Relaxed structures: amorphous SiO2/HfO2 with an oxide layer of 75% Cs and 25% B

Each slab has the added oxide between SiO2 below and HfO2 above. Learned potentials melted, quenched and relaxed it. DFT then relaxed only its middle, for up to 12 steps.

A slab (B2Cs6Hf24O102Si24), relaxed in r2SCAN:
158
Lattice="10.5 0 0 0 10.5 0 0 0 30" pbc="T T F"
O 4.016 4.548 5.292
O 1.372 5.433 5.411
O 9.2 5.596 5.364
O 5.059 8.904 5.372
O 6.581 5.103 5.498
O 3.246 7.139 5.471
O 7.426 7.683 5.537
O 7.062 10.428 5.61
O 5.934 2.507 5.655
O 2.529 9.743 5.75
O 8.515 2.015 5.759
O 0.161 3.307 5.932
Si 2.9 5.617 5.879
Si 7.759 6.128 5.946
Si 5.436 4.038 5.963
Si 3.629 8.592 6.043
Si 6.535 8.962 6.039
O 0.315 0.647 6.061
Si 0.003 4.905 6.085
Si 7.073 1.446 6.189
Si 9.963 1.967 6.461
Si 1.467 10.311 6.835
O 2.956 5.472 7.504
O 5.168 4.098 7.578
O 7.894 6.068 7.557
O 0.84 8.974 7.553
O 10.377 5.223 7.684
O 3.792 8.636 7.679
O 6.391 8.9 7.678
O 7.075 1.338 7.808
O 2.117 0.875 7.908
O 5.305 6.587 8.038
O 9.82 1.981 8.081
Si 4.356 5.309 8.303
O 4.625 1.343 8.387
Si 5.158 8.145 8.42
Si 9.157 5.873 8.537
O 9.657 7.348 9.018
Si 0.064 8.686 8.954
Si 3.187 1.153 9.107
Si 6.097 1.594 9.055
O 9.684 10.027 9.173
Si 9.816 1.119 9.436
O 6.502 3.042 9.697
O 8.647 4.867 9.711
O 4.047 5.263 9.875
O 5.076 8.287 10.007
O 3.195 2.456 10.103
O 3.037 10.386 10.106
O 6.104 0.495 10.249
O 1.11 8.554 10.175
O 0.614 1.529 10.329
O 8.572 1.454 10.387
Si 7.441 4.108 10.509
O 6.41 5.224 11.019
Si 2.096 9.471 11.059
Si 4.823 5.289 11.304
Si 4.657 8.229 11.576
Si 3.51 2.574 11.707
Si 5.847 0.456 11.848
O 8.039 3.429 11.861
O 3.102 8.528 11.859
Si 0.827 1.388 11.958
Si 8.437 1.865 11.959
O 4.165 4.02 12.081
O 4.763 6.7 12.104
O 1.255 10.335 12.139
O 4.582 1.431 12.184
O 5.548 9.406 12.281
O 2.058 2.341 12.423
O 7.22 0.976 12.573
O 9.891 1.68 12.66
Cs 8.891 8.003 12.979
O 10.287 6.938 14.93
O 9.745 9.277 15.202
Cs 2.606 8.92 15.461
B 10.27 8.039 15.698
Cs 5.734 0.115 16.65
Cs 7.923 5.808 16.594
Cs 0.536 3.527 16.766
O 0.804 0.541 16.939
Cs 4.282 4.682 16.967
O 0.308 8.146 16.978
O 4.362 7.792 17.083
Hf 9.394 10.154 17.08
O 7.943 8.789 17.326
O 8.463 1.392 17.434
B 1.784 0.598 17.886
O 2.421 1.771 18.18
O 2.159 9.898 18.527
O 6.426 4.157 18.694
O 9.317 3.934 18.845
O 6.29 6.756 18.824
O 2.448 4.38 18.948
O 9.411 6.793 18.868
O 5.96 1.556 18.985
Hf 4.566 7.82 18.989
O 9.739 9.565 18.998
Hf 7.704 2.643 19.054
Hf 0.607 7.888 19.096
O 5.989 9.333 19.127
O 2.522 7.336 19.224
Hf 7.787 8.058 19.278
Hf 2.481 2.663 20.087
Hf 6.2 5.229 20.385
Hf 9.496 5.181 20.401
O 4.448 6.287 20.447
Hf 5.856 0.297 20.454
O 0.996 1.111 20.494
O 3.854 1.09 20.54
O 7.988 1.18 20.482
Hf 2.539 5.567 20.531
O 0.653 6.38 20.565
Hf 2.532 10.087 20.551
Hf 9.672 0.166 20.68
O 7.831 6.367 20.731
O 7.737 3.785 20.944
O 0.748 9.028 20.942
O 4.223 9.055 20.902
O 0.957 3.812 20.987
O 3.994 3.777 20.968
O 7.96 9.153 20.964
O 2.524 4.997 22.605
O 6.026 4.998 22.604
O 9.524 4.997 22.603
O 2.523 10.249 22.616
O 6.026 10.248 22.614
O 9.522 10.248 22.619
O 2.524 2.468 22.803
O 6.021 2.469 22.805
O 9.522 2.469 22.805
O 2.524 7.723 22.809
O 6.023 7.721 22.808
O 9.524 7.722 22.809
Hf 0.774 3.583 23.086
Hf 4.273 3.582 23.088
Hf 7.772 3.584 23.086
Hf 0.774 8.836 23.101
Hf 4.274 8.835 23.099
Hf 7.773 8.835 23.1
Hf 2.523 0.999 24.198
Hf 6.023 0.997 24.198
Hf 9.522 1.001 24.2
Hf 2.523 6.244 24.191
Hf 6.023 6.244 24.191
Hf 9.523 6.243 24.191
O 0.773 2.145 24.615
O 4.271 2.143 24.619
O 7.771 2.144 24.617
O 0.773 4.948 24.561
O 4.274 4.948 24.561
O 7.776 4.949 24.561
O 0.773 7.389 24.62
O 4.272 7.388 24.621
O 7.771 7.389 24.619
O 0.774 10.203 24.576
O 4.277 10.2 24.573
O 7.771 10.202 24.575

A slab (B2Cs6Hf24O102Si24), relaxed in r2SCAN:
158
Lattice="10.5 0 0 0 10.5 0 0 0 30" pbc="T T F"
O 4.233 2.712 5.126
O 6.726 3.791 5.056
O 1.91 1.123 5.516
O 9.252 4.657 5.553
Si 5.255 3.833 5.742
O 4.84 5.424 5.72
O 0.233 6.815 5.87
O 0.331 9.541 5.891
Si 3.357 1.663 6.043
Si 7.985 3.82 6.084
O 4.16 0.255 6.27
O 8.543 8.26 6.345
O 8.288 2.269 6.403
Si 10.364 5.351 6.508
Si 10.164 8.204 6.505
Si 1.011 0.326 6.617
O 1.026 4.237 6.651
O 6.202 9.382 6.744
O 4.175 7.852 6.876
Si 4.406 6.244 7.086
Si 4.647 9.438 7.123
O 10.489 1.35 7.323
O 2.946 2.609 7.324
O 5.408 3.419 7.338
Si 7.622 9.087 7.398
O 7.623 4.59 7.475
O 3.037 5.492 7.477
Si 8.918 1.454 7.641
Si 2.288 4.052 7.652
O 8.337 10.475 7.735
O 1.908 10.267 7.842
O 9.9 5.67 8.04
O 10.433 8.205 8.119
Si 6.268 4.406 8.328
O 5.475 5.844 8.295
O 4.267 9.809 8.665
O 7.386 8.302 8.783
O 8.599 2.178 9.039
Si 10.288 6.881 9.046
O 1.806 3.9 9.223
Si 2.743 10.02 9.19
O 6.38 3.471 9.665
O 1.171 6.374 9.743
O 2.49 8.713 10.13
O 2.372 0.777 10.208
Si 7.61 2.538 10.22
O 9.245 7.256 10.16
Si 1.314 4.905 10.384
Si 7.691 7.974 10.381
O 10.229 0.397 10.64
O 7.464 1.051 10.902
O 7.213 6.404 10.926
O 6.209 8.636 10.997
O 10.419 4.6 11.17
Si 1.185 0.616 11.342
Si 8.788 0.19 11.449
O 8.148 3.438 11.401
O 8.495 9.129 11.43
O 2.429 4.905 11.601
Si 2.579 8.578 11.75
Si 9.204 4.322 12.201
B 7.289 6.285 12.261
O 1.754 9.889 12.286
Cs 4.757 1.345 12.428
O 1.03 1.852 12.374
O 1.755 7.321 12.351
O 4.055 8.412 12.362
Si 5.727 8.473 12.526
O 9.153 0.795 12.928
O 8.33 5.545 12.869
Si 2.156 5.862 12.867
O 6.434 7.001 13.077
O 9.685 3.386 13.425
Si 10.3 1.857 13.525
O 6.033 9.512 13.677
O 1.03 5.456 14.025
O 3.267 5.745 14.104
Cs 9.21 8.646 14.518
B 2.124 5.534 14.938
O 0.205 1.519 14.981
Cs 5.384 7.123 15.943
Cs 9.363 4.477 16.172
O 2.075 5.52 16.242
Cs 1.917 1.456 17.173
Cs 6.863 0.369 17.613
O 9.075 7.365 17.86
O 3.853 3.863 18.089
Hf 2.421 5.261 18.218
O 3.551 6.997 18.23
O 0.808 4.016 18.273
O 9.383 1.91 18.644
O 6.231 2.346 19.533
O 0.97 6.202 19.568
Hf 9.684 7.24 19.597
O 5.924 5.64 19.741
O 5.594 8.783 19.662
Hf 10.144 3.526 19.8
Hf 4.874 3.782 19.797
O 0.151 9.181 19.826
Hf 4.471 7.164 19.946
O 1 1.877 19.951
Hf 9.797 0.617 20.107
O 8.868 5.168 20.208
O 3.341 5.26 20.256
O 7.921 10.48 20.437
O 8.125 7.59 20.921
O 3.749 2.79 21.036
O 2.899 10.482 21.047
O 8.96 2.298 21.133
O 2.953 7.605 21.207
Hf 7.016 1.914 21.298
Hf 7.205 5.722 21.302
Hf 6.702 9.078 21.261
Hf 1.761 5.791 21.392
Hf 1.563 9.084 21.372
Hf 2.208 1.756 21.473
O 0.794 3.963 21.613
O 6.227 3.864 21.741
O 0.419 0.298 21.919
O 5.856 0.339 21.922
O 5.754 7.227 21.861
O 0.45 7.302 21.9
O 1.757 2.076 23.507
O 7.007 2.078 23.506
O 1.754 5.566 23.509
O 7.006 5.569 23.509
O 1.753 9.067 23.505
O 7.002 9.072 23.503
O 4.479 2.069 23.707
O 9.728 2.07 23.701
O 4.477 5.566 23.708
O 9.727 5.569 23.704
O 4.474 9.065 23.701
O 9.726 9.07 23.695
Hf 0.34 0.32 23.987
Hf 5.588 0.316 23.989
Hf 0.343 3.819 23.991
Hf 5.594 3.818 23.995
Hf 0.34 7.319 23.988
Hf 5.589 7.316 23.991
Hf 3.005 2.066 25.094
Hf 8.255 2.068 25.091
Hf 3.003 5.564 25.096
Hf 8.255 5.569 25.094
Hf 3.002 9.062 25.092
Hf 8.254 9.069 25.087
O 1.706 0.32 25.461
O 4.147 0.311 25.514
O 6.958 0.322 25.46
O 9.399 0.316 25.512
O 1.71 3.819 25.469
O 4.152 3.814 25.52
O 6.961 3.822 25.47
O 9.402 3.817 25.514
O 1.706 7.316 25.464
O 4.148 7.316 25.519
O 6.958 7.323 25.462
O 9.399 7.322 25.513

A slab (B2Cs6Hf24O102Si24), relaxed in r2SCAN:
158
Lattice="10.5 0 0 0 10.5 0 0 0 31" pbc="T T F"
O 2.177 1.953 5.426
O 4.917 3.121 5.688
O 10.025 1.533 5.844
O 7.594 2.522 5.94
O 1.139 9.95 5.946
O 7.888 10.375 6.073
Si 1.027 1.058 6.204
Si 3.613 2.255 6.199
O 4.228 0.771 6.373
Si 8.544 1.323 6.489
Si 6.32 3.353 6.525
O 6.665 4.953 6.533
O 7.317 7.693 6.47
O 0.892 7.412 6.685
O 9.104 5.886 6.806
O 3.289 8.769 6.824
O 0.946 4.78 7.027
Si 1.653 8.799 6.993
Si 7.544 6.204 7.113
Si 7.343 9.203 7.073
Si 0.102 6.146 7.335
Si 4.272 9.977 7.343
O 3.107 3.1 7.499
O 5.803 9.532 7.465
O 1.308 1.248 7.81
O 6.145 2.661 8.004
Si 2.081 4.221 8.034
O 8.712 1.345 8.133
O 3.034 5.487 8.39
O 8.376 9.32 8.353
O 1.35 9.315 8.535
O 3.615 0.023 8.728
O 7.179 6.339 8.692
Si 2.012 0.276 8.921
O 10.498 6.438 8.914
Si 8.544 0.18 9.257
O 5.149 4.439 9.378
Si 5.858 3.022 9.536
O 1.417 3.832 9.466
Si 3.998 5.475 9.662
O 4.719 6.88 9.837
Si 6.347 6.821 9.986
O 6.558 8.378 10.136
O 7.207 0.313 10.18
O 1.911 0.969 10.349
O 7.211 3.296 10.339
O 9.728 0.204 10.39
O 4.893 2.033 10.371
Si 10.015 6.249 10.451
O 9.107 4.928 10.604
Si 1.717 4.47 10.937
O 3.23 5.042 11.009
O 9.336 7.583 11.01
Si 6.635 9.61 11.136
O 6.744 5.832 11.217
Si 7.718 4.512 11.288
O 0.847 5.784 11.291
O 5.203 10.186 11.649
Si 4.912 1.283 11.815
Si 1.933 1.657 11.816
O 1.612 3.236 11.94
Si 9.801 0.351 12.053
Cs 2.392 8.351 12.251
O 3.408 1.386 12.446
O 7.493 9.047 12.36
O 8.6 1.323 12.502
O 0.726 0.954 12.576
Si 8.876 8.117 12.559
O 9.915 9.398 12.736
O 6.014 1.93 12.784
O 7.803 3.87 12.759
Si 7.551 2.323 13.262
O 8.918 6.989 13.605
O 7.675 2.197 14.816
O 2.533 7.684 15.001
Cs 0.225 5.012 15.141
Cs 4.699 5.093 15.211
B 3.572 8.212 15.501
O 4.627 8.749 15.918
Cs 4.294 1.299 15.956
B 7.717 2.861 16.131
O 2.564 3.459 16.46
O 6.487 3.133 16.608
O 8.961 3.078 16.597
Cs 7.228 9.494 17.428
Cs 0.899 9.908 17.391
O 4.615 5.027 17.933
O 0.512 4.883 17.999
Hf 2.397 3.573 18.346
O 7.798 4.833 18.346
O 0.722 2.286 18.614
O 4.207 2.417 18.643
Hf 9.467 3.495 18.627
Hf 6.021 3.645 18.68
O 7.703 2.253 18.753
O 2.214 7.849 19.205
O 9.377 7.574 19.349
O 5.703 7.925 19.277
Hf 4.389 6.372 19.436
Hf 0.8 6.301 19.469
O 2.553 5.27 19.62
O 9.455 0.139 19.808
O 2.426 0.217 19.814
O 5.923 0.257 19.9
Hf 7.971 5.976 19.979
O 5.95 5.295 20.091
O 9.705 5.06 20.16
Hf 4.146 1.318 20.449
Hf 0.719 1.284 20.5
Hf 7.695 1.285 20.52
O 9.465 2.621 20.618
O 5.955 2.753 20.623
O 2.415 2.678 20.668
Hf 2.416 8.857 21.007
Hf 5.877 8.936 21.044
Hf 9.417 8.873 21.016
O 0.712 7.238 21.292
O 4.092 7.276 21.277
O 7.637 7.407 21.342
O 0.683 9.857 21.438
O 4.133 9.899 21.445
O 7.691 9.892 21.441
O 7.739 4.746 21.971
O 4.189 4.627 22.208
O 0.727 4.605 22.253
O 0.642 2.062 22.416
O 4.238 2.079 22.392
O 7.694 2.167 22.424
Hf 2.462 3.636 22.593
Hf 5.934 3.671 22.561
Hf 9.482 3.653 22.568
O 2.424 8.107 23.028
O 5.926 8.106 23.023
O 9.438 8.102 23.027
Hf 0.696 6.569 23.227
Hf 4.196 6.572 23.225
Hf 7.7 6.57 23.225
O 2.429 0.177 23.705
O 5.934 0.178 23.693
O 9.429 0.173 23.708
O 2.445 5.583 23.724
O 5.946 5.586 23.722
O 9.444 5.58 23.732
Hf 4.176 1.278 24.242
Hf 0.675 1.276 24.252
Hf 7.677 1.277 24.253
O 2.434 2.614 24.407
O 5.933 2.613 24.409
O 9.436 2.61 24.425
Hf 2.431 9.009 24.834
Hf 5.932 9.014 24.828
Hf 9.435 9.006 24.835
O 0.686 7.755 24.972
O 4.185 7.759 24.966
O 7.686 7.761 24.963
O 4.188 10.2 25.545
O 0.681 10.195 25.553
O 7.675 10.198 25.554

A slab (B2Cs6Hf24O102Si24), relaxed in r2SCAN:
158
Lattice="10.5 0 0 0 10.5 0 0 0 30" pbc="T T F"
O 4.544 0.043 5.345
O 7.251 0.693 5.261
O 0.292 7.362 5.292
O 1.915 9.595 5.416
O 9.718 9.804 5.377
O 3.735 7.748 5.486
O 5.562 2.706 5.734
O 0.119 4.393 5.709
Si 5.759 1.071 5.898
Si 0.486 8.895 5.861
Si 3.477 9.357 5.867
Si 8.717 0.44 5.993
O 9.642 1.796 5.991
O 4.323 5.068 5.991
Si 0.344 5.976 6.188
Si 3.5 6.407 6.448
Si 5.507 4.121 6.606
Si 10.071 3.192 6.703
O 6.832 5.11 6.738
O 1.92 6.02 6.666
O 9.479 6.137 7.118
O 5.866 0.78 7.494
O 8.721 3.647 7.468
O 0.529 8.757 7.495
O 3.595 9.379 7.495
O 8.28 10.356 7.464
Si 8.234 5.179 7.605
O 0.654 3.058 7.92
O 4.152 6.838 7.875
O 6.113 8.684 7.881
O 5.189 3.599 8.114
Si 6.819 10.139 8.147
Si 4.563 8.34 8.299
O 0.574 0.648 8.491
Si 0.458 9.596 8.867
O 7.488 5.157 9.064
Si 0.673 2.107 9.193
Si 6.131 4.23 9.4
O 9.614 9.184 9.689
O 6.868 10.328 9.73
O 4.388 8.502 9.87
O 1.669 9.228 9.894
O 2.016 2.253 10.084
O 9.952 2.508 10.191
O 5.198 5.223 10.272
O 6.635 3.019 10.388
Si 9.48 8.624 11.216
O 9.672 7.06 11.343
Si 6.887 10.126 11.318
Si 4.451 8.493 11.461
Si 1.725 9.435 11.503
Si 2.141 1.97 11.678
Si 10.032 3.227 11.662
O 10.464 4.747 11.727
Si 5.456 5.653 11.819
O 8.008 9.041 11.755
O 2.235 0.39 11.934
Si 7.107 2.59 11.887
O 5.414 9.73 11.901
O 7.308 0.994 11.987
O 5.147 7.207 12.069
O 2.949 8.535 12.081
O 0.209 9.317 12.076
O 7.008 5.388 12.167
O 3.495 2.533 12.271
O 0.759 2.432 12.429
O 8.588 3.066 12.362
Si 10.161 6.108 12.614
O 4.366 4.877 12.714
O 5.991 2.87 13.019
Si 4.448 3.365 13.308
B 7.46 5.727 13.488
O 0.84 6.632 13.49
O 8.832 5.931 13.574
O 6.603 5.819 14.495
Cs 3.908 0.165 14.8
O 4.017 3.204 14.8
Cs 3.466 6.268 15.008
Cs 1.173 2.745 15.553
Cs 0.345 8.113 15.849
Cs 7.1 8.215 15.948
Cs 6.877 3.154 16.036
O 1.917 0.227 16.812
O 5.681 0.388 16.834
O 1.497 5.463 17.036
O 9.51 5.386 17.066
B 0.262 5.055 17.447
O 0.328 4.178 18.59
Hf 1.792 0.199 18.678
Hf 5.747 0.262 18.686
O 0.085 1.516 18.697
O 7.484 1.571 18.73
O 7.152 6.826 18.679
O 3.852 6.915 18.656
O 7.419 9.515 18.739
O 7.154 4.337 18.818
O 3.842 4.367 18.806
O 0.115 9.44 18.752
O 3.786 9.887 18.861
O 0.266 6.656 18.98
Hf 2.166 5.702 19.068
Hf 8.857 5.664 19.067
Hf 5.492 5.687 19.237
Hf 9.029 0.359 19.271
O 2.21 1.902 19.895
O 5.332 1.917 19.935
Hf 0.284 2.927 20.201
Hf 7.254 2.929 20.242
Hf 3.758 3.067 20.331
Hf 0.286 8.153 20.337
Hf 7.224 8.223 20.313
Hf 3.774 8.402 20.259
O 2.134 7.122 20.516
O 8.918 7.091 20.536
O 9.059 4.324 20.634
O 5.484 7.082 20.633
O 9.049 1.825 20.684
O 1.965 4.36 20.712
O 1.953 9.591 20.712
O 5.591 9.6 20.718
O 5.532 4.347 20.806
O 9.008 9.582 20.82
O 0.269 3.193 22.413
O 3.768 3.191 22.411
O 7.266 3.193 22.414
O 0.27 8.443 22.41
O 3.767 8.44 22.412
O 7.266 8.443 22.409
O 0.269 0.47 22.606
O 3.767 0.467 22.607
O 7.267 0.469 22.605
O 0.267 5.718 22.605
O 3.767 5.715 22.606
O 7.267 5.718 22.606
Hf 2.016 4.602 22.895
Hf 5.516 4.602 22.897
Hf 9.016 4.603 22.897
Hf 2.017 9.852 22.897
Hf 5.517 9.852 22.897
Hf 9.017 9.855 22.893
Hf 0.269 1.938 23.997
Hf 3.768 1.937 23.995
Hf 7.268 1.938 23.997
Hf 0.268 7.188 23.993
Hf 3.768 7.186 23.995
Hf 7.268 7.188 23.993
O 2.018 0.788 24.424
O 5.518 0.788 24.423
O 9.017 0.79 24.421
O 2.018 3.229 24.368
O 5.515 3.229 24.369
O 9.017 3.231 24.37
O 2.016 6.038 24.42
O 5.517 6.038 24.422
O 9.017 6.041 24.421
O 2.017 8.479 24.369
O 5.518 8.479 24.368
O 9.017 8.481 24.363

A slab (B2Cs6Hf24O102Si24), relaxed in r2SCAN:
158
Lattice="10.5 0 0 0 10.5 0 0 0 30" pbc="T T F"
O 6.674 5.241 5.233
O 9.338 4.465 5.374
O 5.724 2.921 5.478
O 8.583 6.984 5.463
O 5.652 0.36 5.607
O 0.932 2.723 5.75
O 3.814 4.537 5.689
O 0.122 8.522 5.705
O 7.84 9.416 5.701
O 1.144 0.239 5.948
Si 5.435 4.437 5.932
Si 8.158 5.497 5.863
O 5.369 8.294 5.853
O 3.397 1.702 6.041
O 3.029 6.829 6.07
Si 9.041 8.372 6.119
Si 5.002 1.686 6.223
Si 0.051 3.935 6.328
Si 6.322 9.556 6.267
Si 1.845 1.586 6.45
O 1.177 5.092 6.55
O 2.973 9.179 6.595
Si 1.333 9.261 6.552
Si 2.759 5.348 6.651
Si 4.019 7.942 6.685
O 5.596 4.886 7.494
O 8.157 5.403 7.491
O 9.838 3.473 7.723
O 8.956 8.503 7.741
O 5.412 1.902 7.769
O 6.14 9.698 7.885
O 1.737 1.59 8.07
O 4.577 7.365 8.122
O 0.969 8.95 8.108
O 3.217 5.222 8.234
Si 8.679 4.283 8.541
Si 4.744 5.787 8.547
O 9.903 0.354 8.803
Si 9.995 9.21 8.754
O 7.448 3.324 8.999
Si 6.28 2.202 9.114
Si 0.757 1.218 9.316
Si 6.514 9.717 9.442
O 6.929 0.802 9.67
O 7.538 8.538 9.705
O 9.336 4.932 9.844
O 0.634 2.661 10.072
O 4.945 5.774 10.102
O 5.248 2.784 10.209
O 9.827 8.524 10.212
O 1.412 0.272 10.469
O 5.402 9.405 10.611
O 7.301 6.388 10.919
Cs 2.117 7.587 10.871
Si 8.418 7.753 10.947
O 3.058 3.572 11.337
Si 1.442 3.277 11.372
Si 5.851 5.997 11.44
Si 9.578 5.068 11.478
Si 4.634 3.252 11.626
O 0.738 4.704 11.661
O 9.533 6.716 11.739
Si 5.974 8.838 12.048
Si 1.522 0.423 12.126
O 5.428 4.598 12.206
O 7.612 8.665 12.164
O 5.31 7.327 12.29
O 3.107 0.113 12.359
Cs 8.405 1.378 12.421
O 1.288 2.062 12.46
O 8.783 4.177 12.478
O 4.863 2.067 12.722
O 0.534 10.084 12.988
O 5.502 9.946 13.138
Si 4.299 0.607 13.333
Cs 10.277 7.499 14.489
O 3.947 0.764 14.852
Cs 0.703 1.613 15.433
Cs 5.258 8.484 15.701
Cs 5.195 3.197 15.789
O 2.282 4.223 16.587
O 2.286 6.742 16.581
O 8.04 7.752 16.602
O 8.148 10.232 16.654
B 1.942 5.486 16.956
B 8.472 8.97 17.025
O 1.223 5.489 18.223
O 6.542 2.103 18.276
O 6.531 5.408 18.289
O 9.2 8.882 18.261
O 1.3 1.888 18.362
O 3.777 1.975 18.378
O 9.034 2.099 18.416
O 9.026 5.419 18.446
O 3.845 9.034 18.393
O 1.351 9.097 18.355
O 3.72 5.468 18.51
O 6.668 8.999 18.505
Hf 7.704 0.405 18.613
Hf 2.522 7.355 18.629
Hf 2.49 3.644 18.667
Hf 7.72 7.113 18.654
Hf 2.499 0.246 18.84
Hf 7.739 3.76 18.838
Hf 5.142 2.023 19.897
Hf 10.398 1.979 19.901
Hf 5.117 5.483 19.907
Hf 10.401 5.506 19.902
Hf 5.214 8.983 19.922
Hf 10.421 8.996 19.898
O 6.253 0.323 20.103
O 1.016 3.754 20.078
O 1.042 7.238 20.059
O 6.268 7.175 20.119
O 6.292 3.743 20.231
O 1.044 0.233 20.253
O 9 0.213 20.256
O 3.759 7.287 20.34
O 9.004 7.267 20.321
O 3.758 0.251 20.391
O 3.744 3.685 20.356
O 9.014 3.742 20.414
O 4.897 1.982 22.03
O 10.149 1.991 22.034
O 4.891 5.486 22.025
O 10.143 5.5 22.031
O 4.899 8.981 22.033
O 10.151 9.005 22.042
O 2.368 1.989 22.227
O 7.618 1.99 22.23
O 2.362 5.489 22.218
O 7.615 5.495 22.225
O 2.369 8.992 22.23
O 7.621 8.994 22.237
Hf 3.484 0.239 22.513
Hf 8.737 0.244 22.525
Hf 3.479 3.74 22.507
Hf 8.728 3.744 22.511
Hf 3.482 7.238 22.508
Hf 8.733 7.244 22.521
Hf 0.895 1.993 23.619
Hf 6.144 1.987 23.618
Hf 0.894 5.492 23.614
Hf 6.14 5.488 23.613
Hf 0.9 8.994 23.625
Hf 6.146 8.986 23.621
O 2.044 0.244 24.042
O 4.848 0.235 23.991
O 7.29 0.24 24.048
O 10.1 0.252 24.006
O 2.038 3.743 24.037
O 4.843 3.739 23.984
O 7.285 3.74 24.036
O 10.094 3.751 23.985
O 2.044 7.238 24.036
O 4.847 7.231 23.987
O 7.29 7.237 24.046
O 10.102 7.248 23.995

A slab (B2Cs6Hf24O102Si24), relaxed in r2SCAN:
158
Lattice="10.5 0 0 0 10.5 0 0 0 30" pbc="T T F"
O 9.456 5.36 5.226
O 6.75 5.894 5.248
O 4.896 7.964 5.222
O 4.37 0.25 5.523
O 0.571 7.324 5.522
O 1.628 4.806 5.609
O 2.514 9.02 5.624
O 4.18 5.397 5.68
Si 5.356 6.507 5.841
Si 4.083 9.208 5.946
O 6.089 2.103 5.989
O 3.513 2.834 5.967
Si 0.357 5.767 5.961
O 0.042 10.028 5.976
Si 8.049 5.33 6.053
Si 1.043 8.726 6.183
Si 4.574 1.642 6.34
Si 3.06 4.377 6.281
O 7.927 3.803 6.561
O 8.487 1.21 6.758
Si 7.349 2.369 6.97
Si 9.803 0.37 7.18
O 8.207 6.273 7.373
O 5.62 6.753 7.424
O 4.476 9.098 7.527
O 0.142 5.611 7.582
O 1.114 8.47 7.775
O 4.504 1.344 7.945
O 0.369 1.413 7.885
O 2.906 4.525 7.904
O 9.441 9.755 8.309
Si 4.758 7.742 8.361
O 6.78 2.412 8.506
Si 9.351 6.058 8.487
O 3.315 7.041 8.528
Si 0.017 8.71 8.933
Si 3.023 5.581 9.143
Si 5.502 1.56 9.175
O 9.672 7.4 9.335
Si 0.628 1.79 9.432
O 8.933 4.983 9.623
O 0.396 3.364 9.714
O 5.743 0.097 9.82
O 2.161 1.448 9.827
O 5.463 8.058 9.779
O 1.645 5.811 9.947
O 0.94 9.343 10.102
O 4.184 5.289 10.255
O 10.022 1.05 10.362
O 4.669 2.284 10.358
Si 9.878 4.163 10.678
Si 5.132 9.372 10.706
Si 3.153 2.116 10.926
O 3.505 9.243 11.027
O 2.66 3.583 11.28
Si 1.884 9.031 11.389
O 8.978 3.121 11.54
Si 1.401 6.054 11.541
Cs 6.947 5.98 11.672
Si 9.436 1.562 11.787
Si 3.776 4.689 11.783
O 0.041 5.185 11.758
O 1.259 7.612 11.831
O 6.084 9.347 12.011
O 8.149 0.686 12.167
O 2.986 1.346 12.332
O 2.685 5.71 12.457
O 4.967 4.318 12.699
O 1.502 9.873 12.706
O 0.208 1.598 12.816
Si 7.147 10.174 12.987
Si 1.655 0.904 13.192
O 8.28 8.956 13.328
B 8.608 7.787 13.748
O 8.868 6.631 14.064
O 6.499 0.262 14.257
O 2.022 1.251 14.698
Cs 4.879 2.545 15.163
B 2.004 0.727 16.034
O 1.375 10.027 16.143
Cs 7.893 4.773 16.309
Cs 8.536 10.132 16.355
Cs 1.282 4.116 16.497
Cs 4.92 9.11 16.521
O 2.666 1.454 16.935
O 9.64 2.274 17.33
O 6.76 7.152 17.401
O 10.207 7.409 17.445
O 2.721 7.67 17.683
Hf 1.12 8.731 17.68
O 4.388 3.385 18.612
O 4.451 0.316 18.917
O 1.043 10.453 18.877
O 8.494 0.254 19.019
Hf 10.062 1.574 19.018
Hf 3.23 1.899 19.029
O 1.346 2.664 19.128
O 8.297 5.348 19.054
O 1.287 5.428 19.12
O 4.757 6.046 19.3
Hf 9.956 6.553 19.329
Hf 6.715 6.872 19.256
Hf 2.904 6.804 19.544
O 0.942 7.974 19.739
O 6.207 8.688 19.933
O 8.589 7.862 19.984
O 6.491 3.168 20.444
O 9.755 3.015 20.47
Hf 4.816 4.265 20.485
O 3.261 8.476 20.563
Hf 8.081 9.739 20.602
Hf 4.782 9.907 20.615
Hf 1.283 4.062 20.659
Hf 1.395 9.677 20.748
O 3.151 3.088 20.809
Hf 8.108 4.179 20.751
O 10.043 0.06 21.143
O 2.917 0.471 21.092
O 10.058 5.542 21.144
O 6.565 5.645 21.142
O 6.495 0.357 21.226
O 2.889 5.559 21.16
O 1.246 4.393 22.802
O 4.753 4.394 22.804
O 8.247 4.39 22.806
O 1.246 9.643 22.802
O 4.756 9.643 22.803
O 8.247 9.641 22.806
O 1.245 1.666 22.995
O 4.748 1.668 22.997
O 8.245 1.666 23.003
O 1.248 6.918 22.994
O 4.75 6.918 22.998
O 8.248 6.917 23
Hf 2.998 0.554 23.286
Hf 6.497 0.55 23.291
Hf 9.995 0.551 23.289
Hf 2.998 5.804 23.286
Hf 6.499 5.801 23.29
Hf 9.997 5.802 23.288
Hf 1.247 3.138 24.384
Hf 4.748 3.137 24.386
Hf 8.246 3.137 24.389
Hf 1.249 8.387 24.384
Hf 4.751 8.387 24.387
Hf 8.249 8.386 24.389
O 2.995 1.99 24.81
O 6.494 1.987 24.816
O 9.998 1.989 24.813
O 2.996 4.43 24.756
O 6.497 4.428 24.763
O 9.996 4.429 24.76
O 2.998 7.24 24.811
O 6.499 7.236 24.815
O 10.001 7.239 24.812
O 2.999 9.68 24.755
O 6.498 9.678 24.765
O 9.998 9.679 24.761
